Relaxed structures: P63/m Nb3S4(10-10) on Im-3m W(100)

3 cells of Nb3S4(10-10) on 10 of W(100), with [0001] along [03-1]; the film is strained by +4.2% and −1.6% in the plane and −0.3% along its normal. The learned potential PET-MAD placed the film on the substrate, for up to three pairs of terminations. DFT then relaxed up to 6 Å on each side of the interface, with the rest of the substrate held and the rest of the film rigid, and the same atoms of each slab alone.

The interface (36 Nb, 48 S and 80 W atoms), relaxed in r2SCAN+rVV10:
164
Lattice="3.1589 9.4765 0 -9.4765 3.1589 0 0 0 40.96" pbc="T T F"
W -4.732 1.579 6.672
W -1.573 1.579 6.672
W -7.891 4.738 6.672
W -4.732 4.738 6.672
W -1.573 4.738 6.672
W -7.891 7.897 6.672
W -4.732 7.897 6.672
W -1.573 7.897 6.672
W 1.586 7.897 6.672
W -4.732 11.056 6.672
W -9.474 3.159 8.067
W -6.315 3.159 8.067
W -3.156 3.159 8.067
W 0.002 3.159 8.067
W -6.315 6.318 8.067
W -3.156 6.318 8.067
W 0.002 6.318 8.067
W -6.315 9.477 8.067
W -3.156 9.477 8.067
W 0.002 9.477 8.067
W -4.738 1.58 9.717
W -1.579 1.579 9.717
W -7.897 4.738 9.717
W -4.738 4.738 9.717
W -1.579 4.738 9.717
W 1.58 4.738 9.717
W -4.738 7.897 9.717
W -1.579 7.897 9.717
W 1.58 7.897 9.717
W -4.738 11.056 9.717
W 0 0 11.261
W -6.318 3.159 11.261
W -3.159 3.159 11.261
W 0 3.159 11.261
W -6.318 6.318 11.261
W -3.159 6.318 11.261
W 0 6.318 11.261
W -6.318 9.476 11.261
W -3.159 9.477 11.261
W 0 9.476 11.261
W -7.901 4.749 12.834
W -4.735 4.744 12.848
W -1.577 11.047 12.846
W -4.743 11.055 12.849
W -1.572 1.573 12.852
W -1.576 4.736 12.855
W 1.577 4.741 12.858
W -4.74 7.904 12.855
W -1.579 7.891 12.871
W 1.578 7.888 12.852
W -0.003 0.002 14.409
W -6.319 3.162 14.392
W -3.158 3.152 14.396
W 0.01 3.163 14.427
W -6.315 6.331 14.409
W -3.149 6.316 14.412
W -6.32 9.475 14.429
W -3.156 9.468 14.412
W 0.002 9.466 14.404
W -0.002 6.325 14.456
W -1.563 1.553 15.998
W -1.592 4.721 16.007
W -7.885 4.755 15.973
W -4.743 4.751 15.979
W 1.57 4.752 16.035
W -4.691 7.896 16.044
W 1.589 7.9 16.025
W -1.562 11.039 15.994
W -4.728 11.07 15.986
W -1.579 7.896 16.084
W -6.182 3.117 17.487
W -9.399 3.163 17.535
W -3.277 3.193 17.48
W -3.092 6.147 17.549
W -6.253 6.358 17.505
W -6.21 9.448 17.531
W 0.034 9.471 17.499
W -3.252 9.701 17.501
W -0.046 3.096 17.605
W -0.075 6.29 17.672
Nb -7.784 4.762 19.007
Nb -7.891 7.905 19.108
Nb 1.717 7.988 19.115
S -2.006 2.657 19.398
S -1.702 5.911 19.529
S -0.404 9.072 19.855
S -9.226 3.137 20.222
S -6.952 9.453 20.71
S -7.925 6.274 20.89
Nb -0.794 4.014 21.047
Nb 0.007 6.819 21.026
Nb -1.869 0.881 21.104
S -4.012 1.531 22.479
S -2.946 4.649 22.473
S -1.917 7.778 22.5
S 1.377 8.461 22.846
S -0.699 2.152 22.899
S 0.357 5.279 22.95
S -6.542 4.067 23.004
S -5.475 7.256 23.02
S -4.438 10.419 22.994
Nb -8.791 3.074 23.247
Nb -7.689 6.222 23.308
Nb -6.665 9.407 23.268
Nb -4.16 3.308 24.143
Nb -2.059 9.626 24.128
Nb -3.124 6.443 24.151
Nb -2.524 0.965 24.396
Nb -1.468 4.144 24.422
Nb -0.411 7.298 24.422
Nb -7.372 4.359 25.347
Nb -6.319 7.518 25.347
Nb -5.266 10.677 25.347
S -0.149 0.185 25.561
S -5.983 2.152 25.633
S 0.904 3.344 25.561
S -4.93 5.311 25.633
S 1.957 6.503 25.561
S -3.877 8.47 25.633
S -2.681 2.784 26.063
S -1.628 5.943 26.063
S -0.575 9.102 26.063
Nb -4.798 3.507 27.489
Nb -3.746 6.666 27.489
Nb -2.693 9.825 27.489
S -7.126 4.285 27.945
S -6.073 7.444 27.945
S -5.02 10.602 27.945
S -4.266 1.585 28.91
S -3.213 4.743 28.91
S -2.16 7.902 28.91
Nb -6.593 2.363 29.368
Nb -5.54 5.522 29.368
Nb -4.487 8.681 29.368
S -8.661 3.051 30.886
S -7.608 6.21 30.886
S -6.555 9.369 30.886
S -1.67 2.475 31.154
S -5.324 3.692 31.221
S -0.617 5.634 31.154
S -4.271 6.851 31.221
S 0.436 8.793 31.154
S -3.218 10.01 31.221
Nb -3.94 1.476 31.443
Nb -2.887 4.635 31.443
Nb -1.834 7.794 31.443
Nb -8.815 4.855 32.556
Nb -7.762 8.014 32.556
Nb -6.709 11.173 32.556
Nb -7.093 2.531 32.711
Nb -6.04 5.69 32.711
Nb -4.987 8.849 32.711
Nb -2.389 2.72 33.425
Nb -1.337 5.878 33.425
Nb -0.284 9.037 33.425
S -4.598 1.7 33.855
S -3.545 4.858 33.855
S -2.492 8.017 33.855
S -1.175 0.556 34.02
S -0.122 3.715 34.02
S 0.931 6.873 34.02
S -7.218 4.327 34.338
S -6.165 7.485 34.338
S -5.112 10.644 34.338

The strained slab of P63/m Nb3S4(10-10) alone (36 Nb and 48 S atoms), relaxed in r2SCAN+rVV10:
84
Lattice="3.1589 9.4765 0 -9.4765 3.1589 0 0 0 28" pbc="T T F"
Nb -0.147 1.944 6.471
Nb 0.906 5.103 6.473
Nb 1.958 8.262 6.472
S -2.375 2.687 6.69
S -1.322 5.846 6.69
S -0.269 9.005 6.69
S -8.976 3.132 7.752
S -7.923 6.291 7.752
S -6.87 9.45 7.752
Nb -1.876 0.766 8.175
Nb -0.823 3.925 8.175
Nb 0.23 7.084 8.175
S -3.983 1.472 9.649
S -2.93 4.631 9.649
S -1.877 7.79 9.649
S -0.679 2.12 10.095
S 0.374 5.279 10.095
S 1.427 8.438 10.095
S -6.528 4.074 10.157
S -5.476 7.233 10.157
S -4.423 10.391 10.157
Nb -8.765 3.063 10.412
Nb -7.712 6.222 10.412
Nb -6.659 9.381 10.412
Nb -4.153 3.284 11.294
Nb -3.1 6.442 11.294
Nb -2.047 9.601 11.294
Nb -2.49 0.966 11.584
Nb -1.437 4.125 11.584
Nb -0.384 7.284 11.584
Nb -7.352 4.348 12.501
Nb -6.299 7.507 12.501
Nb -5.246 10.666 12.501
S -0.129 0.175 12.715
S 0.924 3.334 12.715
S 1.977 6.493 12.715
S -5.963 2.142 12.787
S -4.91 5.301 12.787
S -3.857 8.46 12.787
S -2.661 2.774 13.218
S -1.608 5.933 13.218
S -0.555 9.091 13.218
Nb -4.778 3.497 14.644
Nb -3.726 6.656 14.644
Nb -2.673 9.815 14.644
S -7.106 4.274 15.1
S -6.053 7.433 15.1
S -5 10.592 15.1
S -4.246 1.574 16.065
S -3.193 4.733 16.065
S -2.14 7.892 16.065
Nb -6.573 2.352 16.522
Nb -5.52 5.511 16.522
Nb -4.467 8.67 16.522
S -8.641 3.041 18.04
S -7.588 6.2 18.04
S -6.536 9.358 18.04
S -1.65 2.465 18.309
S -0.597 5.623 18.309
S 0.456 8.782 18.309
S -5.304 3.681 18.376
S -4.251 6.84 18.376
S -3.198 9.999 18.376
Nb -3.92 1.466 18.598
Nb -2.867 4.625 18.598
Nb -1.814 7.783 18.598
Nb -8.795 4.845 19.711
Nb -7.742 8.004 19.711
Nb -6.689 11.163 19.711
Nb -7.073 2.521 19.865
Nb -6.02 5.679 19.865
Nb -4.967 8.838 19.865
Nb -2.37 2.709 20.579
Nb -1.317 5.868 20.579
Nb -0.264 9.027 20.579
S -4.578 1.689 21.009
S -3.525 4.848 21.009
S -2.472 8.007 21.009
S -1.155 0.545 21.174
S -0.102 3.704 21.174
S 0.951 6.863 21.174
S -7.198 4.316 21.493
S -6.145 7.475 21.493
S -5.092 10.634 21.493

The interface (36 Nb, 48 S and 80 W atoms), relaxed in r2SCAN+rVV10:
164
Lattice="3.1589 9.4765 0 -9.4765 3.1589 0 0 0 40.96" pbc="T T F"
W -4.732 1.579 6.66
W -1.573 1.579 6.66
W -7.891 4.738 6.66
W -4.732 4.738 6.66
W -1.573 4.738 6.66
W -7.891 7.897 6.66
W -4.732 7.897 6.66
W -1.573 7.897 6.66
W 1.586 7.897 6.66
W -4.732 11.056 6.66
W -9.474 3.159 8.055
W -6.315 3.159 8.055
W -3.156 3.159 8.055
W 0.002 3.159 8.055
W -6.315 6.318 8.055
W -3.156 6.318 8.055
W 0.002 6.318 8.055
W -6.315 9.477 8.055
W -3.156 9.477 8.055
W 0.002 9.477 8.055
W -4.738 1.58 9.706
W -1.579 1.579 9.706
W -7.897 4.738 9.706
W -4.738 4.738 9.706
W -1.579 4.738 9.706
W 1.58 4.738 9.706
W -4.738 7.897 9.706
W -1.579 7.897 9.706
W 1.58 7.897 9.706
W -4.738 11.056 9.706
W 0 0 11.25
W -6.318 3.159 11.25
W -3.159 3.159 11.25
W 0 3.159 11.25
W -6.318 6.318 11.25
W -3.159 6.318 11.25
W 0 6.318 11.25
W -6.318 9.476 11.25
W -3.159 9.477 11.25
W 0 9.476 11.25
W -4.742 4.734 12.839
W -1.574 4.735 12.842
W -4.737 7.901 12.833
W -1.566 7.902 12.841
W -4.739 11.06 12.849
W -4.738 1.581 12.852
W -1.579 1.58 12.857
W -7.903 4.734 12.859
W 1.579 4.735 12.851
W 1.585 7.905 12.859
W -3.146 6.316 14.336
W -9.472 3.162 14.423
W -6.323 3.155 14.418
W -3.162 3.161 14.395
W 0.004 3.16 14.398
W -6.327 6.302 14.38
W 0.014 6.331 14.394
W -6.325 9.471 14.389
W -3.149 9.478 14.369
W 0.013 9.487 14.419
W -1.589 1.6 16.049
W -4.73 4.737 15.999
W 1.575 4.731 16.029
W -1.558 4.756 15.99
W -4.724 7.864 15.951
W -1.561 7.912 15.996
W -4.741 11.039 15.999
W -1.585 11.055 16.042
W -7.898 4.741 16.055
W 1.589 7.919 16.053
W -3.112 6.319 17.317
W -3.216 9.468 17.422
W -3.187 3.192 17.473
W -0.035 3.181 17.53
W -6.373 6.318 17.478
W 0.112 6.384 17.525
W -6.286 9.373 17.481
W -6.404 3.115 17.581
W 0.141 9.5 17.595
W -6.318 12.625 17.66
S -4.569 3.067 19.407
S -2.048 9.355 19.469
S -3.382 6.316 19.59
S -4.654 11.986 19.553
S -6.663 5.667 19.74
S -5.58 8.837 19.686
S 1.441 9.965 19.663
S -0.883 3.643 19.754
Nb 1.502 4.68 19.789
S 0.026 6.812 19.863
Nb 2.385 7.657 19.882
Nb 0.473 1.595 20.076
Nb -3.25 4.434 21.052
Nb -1.157 10.861 21.099
Nb -2.163 7.635 21.168
Nb -3.85 9.954 21.204
Nb -6.034 3.672 21.262
Nb -4.949 6.86 21.303
Nb 0.938 6.595 22.131
Nb 2.054 9.769 22.134
Nb -0.122 3.359 22.153
S -7.376 7.611 22.242
S -6.272 10.737 22.241
S -8.323 4.423 22.438
S -2.482 2.454 22.485
S -1.449 5.588 22.495
S -0.339 8.826 22.492
S -4.797 5 22.908
S -2.721 11.343 22.911
S -3.767 8.214 22.954
Nb -2.598 4.262 24.314
Nb -1.545 7.421 24.314
Nb -0.492 10.58 24.314
S -0.27 3.487 24.771
S 0.783 6.646 24.771
S 1.836 9.805 24.771
S -4.178 3.043 25.735
S -3.125 6.202 25.735
S -2.072 9.361 25.735
Nb -1.85 2.27 26.193
Nb -0.797 5.429 26.193
Nb 0.256 8.588 26.193
S 0.287 1.571 27.617
S 1.34 4.73 27.617
S 2.393 7.889 27.617
S -1.978 4.06 28.045
S -0.925 7.219 28.045
S 0.128 10.378 28.045
S -5.606 5.295 28.122
S -4.553 8.454 28.122
S -3.501 11.613 28.122
Nb -4.415 3.133 28.338
Nb -3.362 6.292 28.338
Nb -2.309 9.451 28.338
Nb -7.966 6.074 29.258
Nb -6.913 9.233 29.258
Nb -5.86 12.392 29.258
Nb -1.206 2.064 29.533
Nb -0.154 5.222 29.533
Nb 0.899 8.381 29.533
Nb -4.761 5.004 30.435
Nb -3.708 8.163 30.435
Nb -2.655 11.322 30.435
S -3.565 2.851 30.653
S -7.203 4.063 30.735
S -2.512 6.009 30.653
S -6.15 7.222 30.735
S -1.459 9.168 30.653
S -5.097 10.381 30.735
S 0.019 3.411 31.18
S 1.072 6.57 31.18
S 2.125 9.728 31.18
Nb -7.339 5.866 32.614
Nb -6.286 9.025 32.614
Nb -5.233 12.184 32.614
S -4.963 5.07 33.033
S -3.91 8.229 33.033
S -2.857 11.388 33.033
S -8.877 4.624 34.108
S -7.824 7.783 34.108
S -6.771 10.941 34.108
Nb -6.665 3.884 34.33
Nb -5.612 7.042 34.33
Nb -4.559 10.201 34.33

The strained slab of P63/m Nb3S4(10-10) alone (36 Nb and 48 S atoms), relaxed in r2SCAN+rVV10:
84
Lattice="3.1589 9.4765 0 -9.4765 3.1589 0 0 0 28" pbc="T T F"
S -4.291 3.131 6.509
S -3.239 6.289 6.508
S -2.186 9.447 6.509
S -6.618 5.661 6.806
S -5.566 8.82 6.806
S -4.513 11.979 6.805
S -0.583 3.649 6.972
S 0.47 6.808 6.972
S 1.523 9.967 6.972
Nb -8.893 4.665 7.394
Nb -7.84 7.823 7.394
Nb -6.788 10.982 7.394
Nb -3.022 4.463 8.137
Nb -1.97 7.619 8.137
Nb -0.918 10.78 8.137
Nb -5.89 3.662 8.295
Nb -4.836 6.822 8.295
Nb -3.784 9.982 8.295
Nb 0.124 3.413 9.38
Nb 1.177 6.572 9.38
Nb 2.229 9.731 9.38
S -2.329 2.476 9.621
S -1.276 5.635 9.622
S -0.223 8.794 9.621
S -8.153 4.417 9.701
S -7.1 7.576 9.701
S -6.047 10.735 9.701
S -4.594 4.985 9.951
S -3.541 8.144 9.951
S -2.488 11.303 9.952
Nb -2.544 4.3 11.476
Nb -1.491 7.459 11.476
Nb -0.438 10.618 11.476
S -0.215 3.526 11.932
S 0.838 6.684 11.932
S 1.891 9.843 11.932
S -4.123 3.081 12.896
S -3.07 6.24 12.896
S -2.017 9.399 12.896
Nb -1.795 2.308 13.354
Nb -0.742 5.467 13.354
Nb 0.311 8.626 13.354
S 0.342 1.61 14.778
S 1.395 4.768 14.778
S 2.448 7.927 14.778
S -1.923 4.098 15.206
S -0.87 7.257 15.206
S 0.183 10.416 15.206
S -5.552 5.333 15.283
S -4.499 8.492 15.283
S -3.446 11.651 15.283
Nb -4.36 3.172 15.499
Nb -3.308 6.33 15.499
Nb -2.255 9.489 15.499
Nb -7.911 6.112 16.419
Nb -6.859 9.271 16.419
Nb -5.806 12.43 16.419
Nb -1.152 2.102 16.695
Nb -0.099 5.261 16.695
Nb 0.954 8.419 16.695
Nb -4.707 5.042 17.596
Nb -3.654 8.201 17.596
Nb -2.601 11.36 17.596
S -3.51 2.889 17.814
S -2.457 6.047 17.814
S -1.404 9.206 17.814
S -7.148 4.101 17.896
S -6.095 7.26 17.896
S -5.042 10.419 17.896
S 0.074 3.449 18.341
S 1.127 6.608 18.341
S 2.18 9.766 18.341
Nb -7.284 5.905 19.775
Nb -6.231 9.063 19.775
Nb -5.178 12.222 19.775
S -4.908 5.109 20.194
S -3.855 8.267 20.194
S -2.802 11.426 20.194
S -8.822 4.662 21.269
S -7.769 7.821 21.269
S -6.716 10.98 21.269
Nb -6.61 3.922 21.491
Nb -5.557 7.081 21.491
Nb -4.504 10.239 21.491
